Relaxed structures from a DFT study of the reaction O-GaEt2* → O-GaHEt* + CH2=CH2 (β-hydride elimination; following O-H* + GaEt3 → O-GaEt2* + C2H6; the grafted Ga is bonded to one O and one OH of the surface) on α-cristobalite SiO2(101) with 4.9 single silanols per nm²

They can include metastable forms and reference structures, such as a clean host or a free molecule. Learned potentials proposed many of the starting structures, and made any amorphous part.

A slab (C2GaH21O64Si32), relaxed in r2SCAN+rVV10 with the first 40 atoms held:
120
Lattice="12.8567 0 0 -2.0524 12.6918 0 0 0 25" pbc="T T F"
H 7.08 2.814 6
H 3.353 5.987 6
H -0.375 9.16 6
H 8.755 12.333 6
H 1.73 0.184 6.474
H 10.859 3.357 6.474
H 7.132 6.53 6.474
H 3.405 9.703 6.474
O 5.86 1.102 7.332
O 2.133 4.275 7.332
O 11.262 7.448 7.332
O 7.535 10.621 7.332
Si 6.589 2.542 7.355
Si 2.862 5.715 7.355
Si -0.866 8.888 7.355
Si 8.264 12.061 7.355
Si 2.254 0.295 7.843
O 9.267 0.518 7.774
Si 11.383 3.467 7.843
O 5.539 3.691 7.774
Si 7.656 6.64 7.843
O 1.812 6.864 7.774
Si 3.929 9.813 7.843
O 10.941 10.037 7.774
O 0 2.816 7.898
O 9.129 5.989 7.898
O 5.402 9.162 7.898
O 1.675 12.335 7.898
Si 5.232 0.017 8.345
O 2.383 1.84 8.29
Si 1.505 3.19 8.345
O 11.512 5.013 8.29
Si 10.634 6.363 8.345
O 7.785 8.186 8.29
Si 6.907 9.536 8.345
O 4.058 11.358 8.29
O 7.806 2.577 8.414
O 4.078 5.75 8.414
O 0.351 8.923 8.414
O 9.481 12.096 8.414
Si 9.105 1.719 8.855
O 10.407 2.675 8.866
Si 5.379 4.895 8.853
O 6.682 5.848 8.863
Si 1.65 8.065 8.854
O 2.953 9.019 8.862
Si 10.78 11.237 8.854
O -0.776 12.194 8.863
O 5.23 0.66 9.826
O 1.52 3.825 9.826
O 10.651 7.001 9.825
O 6.945 10.187 9.817
O 1.464 7.48 10.347
O 10.577 10.66 10.349
O 8.914 1.152 10.361
O 5.193 4.345 10.362
O 0.047 2.174 11.247
O 9.201 5.333 11.243
O 5.458 8.517 11.193
Si 6.254 9.926 11.24
O 1.695 11.712 11.242
Si 4.538 0.426 11.265
Si 0.837 3.59 11.264
Si 9.976 6.757 11.264
O 3.565 1.662 11.623
O -0.177 4.806 11.586
O 8.948 7.96 11.59
O 5.225 11.131 11.558
Si 9.377 1.353 11.902
Si 5.65 4.565 11.901
Si 1.916 7.725 11.885
Si 11.057 10.861 11.886
O -0.337 10.245 12.125
O 10.847 0.757 12.166
O 7.118 3.955 12.165
O 3.393 7.122 12.157
O 2.038 9.289 12.231
O 9.467 2.914 12.299
O 5.769 6.132 12.287
O -1.695 12.43 12.258
O 5.728 0.438 12.377
Si 12.403 1.124 12.387
O 1.986 3.616 12.401
Si 8.669 4.313 12.394
O 11.131 6.786 12.396
Si 4.937 7.51 12.361
O 7.394 9.948 12.385
Si 1.204 10.673 12.413
Si -0.398 5.926 12.74
Si 8.722 9.085 12.737
Si 4.989 12.26 12.683
O 8.32 0.536 12.835
Si 3.324 2.785 12.77
O 4.59 3.791 12.841
O 0.867 6.928 12.829
O 9.989 10.081 12.828
O -0.211 1.803 13.849
O 8.911 5.015 13.847
O 5.187 8.271 13.792
O 1.459 11.336 13.828
H 6.091 8.201 14.136
O 8.357 8.357 14.15
H 4.922 10.523 14.129
O 4.623 11.447 14.092
H 0.692 1.741 14.191
O 2.981 2.117 14.207
H 9.819 4.977 14.179
O -0.74 5.194 14.155
H -0.356 4.324 14.31
H 8.712 7.473 14.298
H 3.608 1.493 14.602
H 2.761 8.423 14.858
Ga 2.708 11.582 15.152
H 4.828 0.422 15.444
H 1.2 8.921 15.496
C 2.248 8.761 15.759
C 2.89 10.03 16.322
H 2.287 7.94 16.48
H 3.952 9.869 16.535
H 2.436 10.298 17.281

A slab (C2GaH21O64Si32), relaxed in r2SCAN+rVV10 with the first 40 atoms held:
120
Lattice="12.8567 0 0 -2.0524 12.6918 0 0 0 25" pbc="T T F"
H 7.08 2.814 6
H 3.353 5.987 6
H -0.375 9.16 6
H 8.755 12.333 6
H 1.73 0.184 6.474
H 10.859 3.357 6.474
H 7.132 6.53 6.474
H 3.405 9.703 6.474
O 5.86 1.102 7.332
O 2.133 4.275 7.332
O 11.262 7.448 7.332
O 7.535 10.621 7.332
Si 6.589 2.542 7.355
Si 2.862 5.715 7.355
Si -0.866 8.888 7.355
Si 8.264 12.061 7.355
Si 2.254 0.295 7.843
O 9.267 0.518 7.774
Si 11.383 3.467 7.843
O 5.539 3.691 7.774
Si 7.656 6.64 7.843
O 1.812 6.864 7.774
Si 3.929 9.813 7.843
O 10.941 10.037 7.774
O 0 2.816 7.898
O 9.129 5.989 7.898
O 5.402 9.162 7.898
O 1.675 12.335 7.898
Si 5.232 0.017 8.345
O 2.383 1.84 8.29
Si 1.505 3.19 8.345
O 11.512 5.013 8.29
Si 10.634 6.363 8.345
O 7.785 8.186 8.29
Si 6.907 9.536 8.345
O 4.058 11.358 8.29
O 7.806 2.577 8.414
O 4.078 5.75 8.414
O 0.351 8.923 8.414
O 9.481 12.096 8.414
Si 9.106 1.719 8.854
O 10.407 2.675 8.866
Si 5.379 4.895 8.854
O 6.682 5.849 8.863
Si 1.65 8.065 8.854
O 2.954 9.019 8.862
Si 10.779 11.237 8.854
O -0.776 12.194 8.863
O 5.23 0.658 9.827
O 1.522 3.823 9.827
O 10.65 7.002 9.825
O 6.948 10.184 9.818
O 1.458 7.487 10.35
O 10.576 10.659 10.348
O 8.914 1.151 10.36
O 5.194 4.347 10.363
O 0.051 2.168 11.246
O 9.203 5.331 11.243
O 5.461 8.514 11.198
Si 6.257 9.923 11.241
O 1.706 11.7 11.242
Si 4.541 0.418 11.266
Si 0.84 3.584 11.265
Si 9.978 6.756 11.264
O 3.564 1.651 11.626
O -0.175 4.8 11.587
O 8.949 7.957 11.595
O 5.228 11.131 11.553
Si 9.381 1.352 11.9
Si 5.652 4.563 11.903
Si 1.915 7.72 11.888
Si 11.059 10.858 11.885
O 3.392 7.113 12.143
O -0.334 10.241 12.118
O 10.851 0.754 12.161
O 7.121 3.954 12.165
O 9.47 2.912 12.297
O 5.768 6.129 12.297
O 2.038 9.28 12.255
O -1.691 12.427 12.258
O 5.732 0.436 12.377
Si 12.406 1.12 12.385
O 1.99 3.608 12.402
Si 8.672 4.312 12.394
O 11.134 6.784 12.394
Si 4.933 7.506 12.362
O 7.396 9.946 12.388
Si 1.205 10.668 12.416
Si -0.398 5.919 12.74
Si 8.723 9.083 12.741
Si 4.995 12.259 12.679
O 8.325 0.536 12.833
Si 3.327 2.776 12.771
O 4.593 3.782 12.84
O 0.87 6.918 12.831
O 9.991 10.079 12.827
O -0.21 1.799 13.847
O 8.915 5.01 13.847
O 5.165 8.27 13.796
O 1.453 11.342 13.828
H 4.923 10.513 14.112
O 4.634 11.442 14.085
H 0.69 1.733 14.194
O 2.986 2.11 14.21
H 9.824 4.973 14.177
O -0.746 5.189 14.155
H 6.061 8.195 14.155
O 8.36 8.361 14.156
H -0.36 4.32 14.312
H 8.719 7.479 14.309
H 3.605 1.476 14.6
Ga 2.723 11.545 15.14
H 4.828 0.372 15.493
H 2.963 9.089 15.549
C 2.987 9.948 16.227
H 5.161 9.942 16.456
H 2.103 9.853 16.864
C 4.26 9.938 17.074
H 4.313 9.049 17.707
H 4.321 10.81 17.729

A slab (C2GaH21O64Si32), relaxed in r2SCAN+rVV10 with the first 40 atoms held:
120
Lattice="12.8567 0 0 -2.0524 12.6918 0 0 0 25" pbc="T T F"
H 7.08 2.814 6
H 3.353 5.987 6
H -0.375 9.16 6
H 8.755 12.333 6
H 1.73 0.184 6.474
H 10.859 3.357 6.474
H 7.132 6.53 6.474
H 3.405 9.703 6.474
O 5.86 1.102 7.332
O 2.133 4.275 7.332
O 11.262 7.448 7.332
O 7.535 10.621 7.332
Si 6.589 2.542 7.355
Si 2.862 5.715 7.355
Si -0.866 8.888 7.355
Si 8.264 12.061 7.355
Si 2.254 0.295 7.843
O 9.267 0.518 7.774
Si 11.383 3.467 7.843
O 5.539 3.691 7.774
Si 7.656 6.64 7.843
O 1.812 6.864 7.774
Si 3.929 9.813 7.843
O 10.941 10.037 7.774
O 0 2.816 7.898
O 9.129 5.989 7.898
O 5.402 9.162 7.898
O 1.675 12.335 7.898
Si 5.232 0.017 8.345
O 2.383 1.84 8.29
Si 1.505 3.19 8.345
O 11.512 5.013 8.29
Si 10.634 6.363 8.345
O 7.785 8.186 8.29
Si 6.907 9.536 8.345
O 4.058 11.358 8.29
O 7.806 2.577 8.414
O 4.078 5.75 8.414
O 0.351 8.923 8.414
O 9.481 12.096 8.414
Si 9.104 1.719 8.855
O 10.407 2.674 8.866
Si 5.377 4.893 8.858
O 6.681 5.846 8.864
Si 1.65 8.068 8.859
O 2.956 9.018 8.862
Si 10.78 11.238 8.855
O -0.776 12.195 8.862
O 5.261 0.658 9.821
O 1.516 3.829 9.824
O 10.642 6.993 9.829
O 6.948 10.178 9.819
O 8.904 1.152 10.359
O 5.179 4.346 10.369
O 1.454 7.532 10.371
O 10.583 10.67 10.354
Si 4.543 0.406 11.239
O 0.016 2.192 11.237
O 5.464 8.498 11.199
Si 6.248 9.916 11.237
O 1.695 11.694 11.198
Si 0.825 3.598 11.258
O 9.167 5.342 11.253
Si 9.957 6.759 11.266
O 3.551 1.641 11.544
O 5.213 11.123 11.536
O -0.174 4.825 11.581
O 8.942 7.975 11.587
Si 9.349 1.356 11.904
Si 5.61 4.545 11.92
Si 1.892 7.764 11.918
Si 11.041 10.888 11.896
O 10.823 0.769 12.175
O 7.086 3.956 12.188
O 3.368 7.16 12.173
O -0.349 10.293 12.164
O 9.433 2.917 12.3
O 5.708 6.108 12.326
O 2.003 9.32 12.322
O -1.718 12.46 12.263
O 5.71 0.414 12.373
Si 12.374 1.151 12.384
O 1.978 3.599 12.393
Si 8.639 4.318 12.404
O 11.11 6.783 12.4
Si 4.919 7.513 12.378
O 7.382 9.953 12.389
Si 1.193 10.725 12.424
Si 3.297 2.72 12.727
Si -0.413 5.932 12.743
Si 8.713 9.095 12.738
Si 4.975 12.237 12.678
O 8.296 0.528 12.83
O 4.557 3.731 12.844
O 0.84 6.947 12.842
O 9.973 10.102 12.829
O -0.236 1.845 13.84
O 5.185 8.289 13.796
O 1.478 11.512 13.788
O 8.889 5.015 13.857
H 3.207 0.981 14.126
O 2.952 1.917 14.1
O -0.752 5.183 14.149
H 4.926 10.457 14.061
O 4.637 11.388 14.069
H 0.674 1.798 14.167
H 9.8 4.979 14.183
H 6.083 8.207 14.15
O 8.358 8.365 14.151
H -0.401 4.294 14.277
H 8.716 7.482 14.3
H 5.654 1.63 14.768
Ga 2.727 11.278 15.161
H 2.893 9.777 15.484
H 6.918 0.873 15.733
C 5.899 1.262 15.767
C 4.906 0.203 16.254
H 3.903 0.633 16.335
H 5.904 2.131 16.43
H 3.121 12.573 17.264

A slab (C2GaH21O64Si32), relaxed in r2SCAN+rVV10 with the first 40 atoms held:
120
Lattice="12.8567 0 0 -2.0524 12.6918 0 0 0 25" pbc="T T F"
H 7.08 2.814 6
H 3.353 5.987 6
H -0.375 9.16 6
H 8.755 12.333 6
H 1.73 0.184 6.474
H 10.859 3.357 6.474
H 7.132 6.53 6.474
H 3.405 9.703 6.474
O 5.86 1.102 7.332
O 2.133 4.275 7.332
O 11.262 7.448 7.332
O 7.535 10.621 7.332
Si 6.589 2.542 7.355
Si 2.862 5.715 7.355
Si -0.866 8.888 7.355
Si 8.264 12.061 7.355
Si 2.254 0.294 7.843
O 9.266 0.518 7.774
Si 11.383 3.467 7.843
O 5.539 3.691 7.774
Si 7.656 6.64 7.843
O 1.812 6.864 7.774
Si 3.929 9.813 7.843
O 10.942 10.037 7.774
O 0 2.816 7.898
O 9.129 5.989 7.898
O 5.402 9.162 7.898
O 1.675 12.335 7.898
Si 5.232 0.017 8.345
O 2.383 1.84 8.29
Si 1.505 3.19 8.345
O 11.512 5.013 8.29
Si 10.634 6.363 8.345
O 7.785 8.186 8.29
Si 6.907 9.536 8.345
O 4.058 11.358 8.29
O 7.806 2.577 8.414
O 4.078 5.75 8.414
O 0.351 8.923 8.414
O 9.48 12.096 8.414
Si 9.106 1.718 8.855
O 10.407 2.674 8.865
Si 5.379 4.894 8.853
O 6.681 5.849 8.863
Si 1.65 8.065 8.854
O 2.953 9.02 8.862
Si 10.779 11.237 8.854
O -0.777 12.195 8.863
O 5.23 0.663 9.825
O 1.517 3.826 9.827
O 10.65 7.003 9.824
O 6.941 10.189 9.817
O 1.468 7.481 10.349
O 10.579 10.654 10.346
O 8.917 1.146 10.359
O 5.196 4.338 10.36
O 9.196 5.343 11.248
O 5.457 8.524 11.198
Si 6.253 9.932 11.243
O 1.697 11.719 11.244
Si 4.538 0.433 11.265
O 0.042 2.187 11.257
Si 0.837 3.599 11.268
Si 9.974 6.766 11.264
O 3.564 1.668 11.619
O -0.171 4.82 11.59
O 8.951 7.972 11.59
O 5.225 11.138 11.567
Si 9.384 1.355 11.898
Si 5.656 4.562 11.897
Si 1.922 7.731 11.885
Si 11.064 10.864 11.88
O -0.331 10.245 12.121
O 10.852 0.753 12.167
O 7.123 3.951 12.166
O 3.396 7.123 12.161
O 2.047 9.296 12.224
O -1.684 12.436 12.236
O 9.478 2.917 12.281
O 5.776 6.13 12.273
O 5.729 0.449 12.376
Si 12.407 1.123 12.387
O 1.989 3.624 12.402
Si 8.675 4.313 12.393
O 11.129 6.797 12.396
Si 4.942 7.507 12.36
O 7.395 9.955 12.387
Si 1.208 10.676 12.412
Si -0.397 5.942 12.741
Si 8.726 9.097 12.736
Si 4.991 12.274 12.685
O 8.323 0.548 12.835
Si 3.326 2.79 12.769
O 4.594 3.793 12.841
O 0.868 6.944 12.831
O 9.992 10.095 12.825
O 5.198 8.252 13.797
O 1.461 11.335 13.829
O -0.203 1.78 13.857
O 8.921 4.998 13.851
H 6.102 8.183 14.139
O 4.621 11.476 14.102
H 0.702 1.724 14.192
O 2.983 2.12 14.205
H 9.831 4.96 14.178
O -0.748 5.221 14.16
O 8.363 8.376 14.152
H 4.941 10.562 14.164
H 8.758 7.515 14.329
H -0.308 4.389 14.363
H 3.615 1.503 14.604
H 2.917 8.461 14.863
Ga 2.704 11.605 15.154
H 4.809 0.448 15.434
H 1.31 8.862 15.452
C 2.356 8.764 15.748
C 2.903 10.065 16.337
H 2.423 7.943 16.467
H 3.959 9.96 16.607
H 2.385 10.315 17.269

A slab (C2GaH21O64Si32), relaxed in r2SCAN+rVV10 with the first 40 atoms held:
120
Lattice="12.8567 0 0 -2.0524 12.6918 0 0 0 25" pbc="T T F"
H 7.08 2.814 6
H 3.353 5.987 6
H -0.375 9.16 6
H 8.755 12.333 6
H 1.73 0.184 6.474
H 10.859 3.357 6.474
H 7.132 6.53 6.474
H 3.405 9.703 6.474
O 5.86 1.102 7.332
O 2.133 4.275 7.332
O 11.262 7.448 7.332
O 7.535 10.621 7.332
Si 6.589 2.542 7.355
Si 2.862 5.715 7.355
Si -0.866 8.888 7.355
Si 8.264 12.061 7.355
Si 2.254 0.294 7.843
O 9.266 0.518 7.774
Si 11.383 3.467 7.843
O 5.539 3.691 7.774
Si 7.656 6.64 7.843
O 1.812 6.864 7.774
Si 3.929 9.813 7.843
O 10.942 10.037 7.774
O 0 2.816 7.898
O 9.129 5.989 7.898
O 5.402 9.162 7.898
O 1.675 12.335 7.898
Si 5.232 0.017 8.345
O 2.383 1.84 8.29
Si 1.505 3.19 8.345
O 11.512 5.013 8.29
Si 10.634 6.363 8.345
O 7.785 8.186 8.29
Si 6.907 9.536 8.345
O 4.058 11.358 8.29
O 7.806 2.577 8.414
O 4.078 5.75 8.414
O 0.351 8.923 8.414
O 9.48 12.096 8.414
Si 10.776 11.239 8.847
Si 9.108 1.72 8.854
O 10.409 2.677 8.863
Si 5.379 4.893 8.853
O 6.681 5.848 8.864
Si 1.649 8.065 8.854
O 2.954 9.018 8.864
O -0.774 12.189 8.867
O 5.244 0.623 9.844
O 1.528 3.827 9.825
O 10.674 7.014 9.817
O 6.926 10.171 9.827
O 10.525 10.669 10.336
O 8.948 1.153 10.358
O 5.196 4.323 10.354
O 1.445 7.492 10.351
O 0.148 2.098 11.243
O 9.231 5.318 11.198
Si 4.617 0.367 11.311
Si 0.88 3.544 11.269
Si 10.004 6.739 11.25
O 5.481 8.51 11.253
Si 6.271 9.925 11.279
O 1.774 11.647 11.303
O -0.173 4.714 11.628
O 8.97 7.926 11.597
O 5.268 11.136 11.631
O 3.608 1.586 11.66
Si 9.432 1.364 11.89
Si 5.69 4.533 11.883
Si 1.932 7.671 11.886
Si 11.058 10.815 11.852
O -0.333 10.165 11.979
O 10.904 0.747 12.143
O 7.164 3.923 12.116
O 3.409 7.057 12.088
O 9.554 2.93 12.27
O 5.798 6.096 12.271
O 2.031 9.22 12.321
O -1.652 12.365 12.302
O 5.788 0.394 12.425
Si 12.459 1.077 12.386
O 2.047 3.585 12.387
Si 8.71 4.301 12.355
O 11.165 6.747 12.376
Si 4.941 7.462 12.372
O 7.444 9.92 12.392
Si 1.178 10.597 12.395
Si -0.386 5.869 12.747
Si 8.751 9.042 12.75
O 8.378 0.601 12.838
Si 3.379 2.748 12.762
O 4.652 3.739 12.838
O 0.902 6.84 12.823
O 10.031 10.031 12.83
Si 5.084 12.26 12.792
O -0.152 1.759 13.85
O 8.926 5.026 13.803
O 5.077 8.137 13.846
O 1.276 11.259 13.846
H 0.773 1.827 14.127
H -0.626 8.736 14.145
O 2.999 2.112 14.216
H 9.826 4.981 14.154
O -0.755 5.183 14.18
H 8.674 7.376 14.236
H 5.971 8.237 14.196
O 8.444 8.312 14.171
H 4.555 10.724 14.314
O 4.987 11.581 14.256
H -0.377 4.317 14.366
H 3.606 1.488 14.627
C -0.78 8.74 15.224
H 10.874 10.542 15.289
H 11.237 8.072 15.434
Ga 0.346 11.434 15.384
H 0.108 8.302 15.685
C -1.067 10.15 15.744
H 0.945 12.619 16.176
H -1.242 10.148 16.823
